Relaxed surfaces of BiIn3 (Pm-3m)

Miller indices refer to the conventional cell with roughly a = 4.8 Å. A slab's termination, or an adsorbate's site, needn't be the most stable one. Unless it was free, the lattice is the bulk crystal's, which may come from another functional.

A (111) slab (6 Bi and 18 In atoms), relaxed in r2SCAN+rVV10:
24
Lattice="6.7918 0 0 3.3959 5.8818 0 0 0 28.3237" pbc="T T F"
In 1.7 0.981 7.238
In 5.092 0.981 7.238
In 3.396 3.919 7.238
Bi 6.792 3.921 7.413
Bi 3.396 1.961 9.951
In 6.792 1.951 10.002
In 5.085 4.907 10.002
In 8.498 4.907 10.002
Bi 0 0 12.695
In 5.106 2.948 12.769
In 8.478 2.948 12.769
In 6.792 5.868 12.769
In 1.686 0.974 15.554
In 5.106 0.974 15.554
In 3.396 3.935 15.554
Bi 6.792 3.921 15.629
In 6.792 1.971 18.321
In 5.103 4.896 18.321
In 8.481 4.896 18.321
Bi 3.396 1.961 18.373
Bi 0 0 20.911
In 3.396 0.002 21.086
In 1.7 2.94 21.086
In 5.092 2.94 21.086

A (100) slab (3 Bi and 9 In atoms), relaxed in r2SCAN+rVV10 with the first 4 atoms held:
12
Lattice="4.8025 0 0 0 4.8025 0 0 0 26.4663" pbc="T T F"
Bi 0 0 12.033
In 2.401 2.401 12.033
In 2.401 0 14.434
In 0 2.401 14.434
In 2.401 2.401 7.159
Bi 0 0 7.292
In 2.401 0 9.579
In 0 2.401 9.579
In 2.401 2.401 16.788
Bi 0 0 17.009
In 2.401 0 19.32
In 0 2.401 19.32
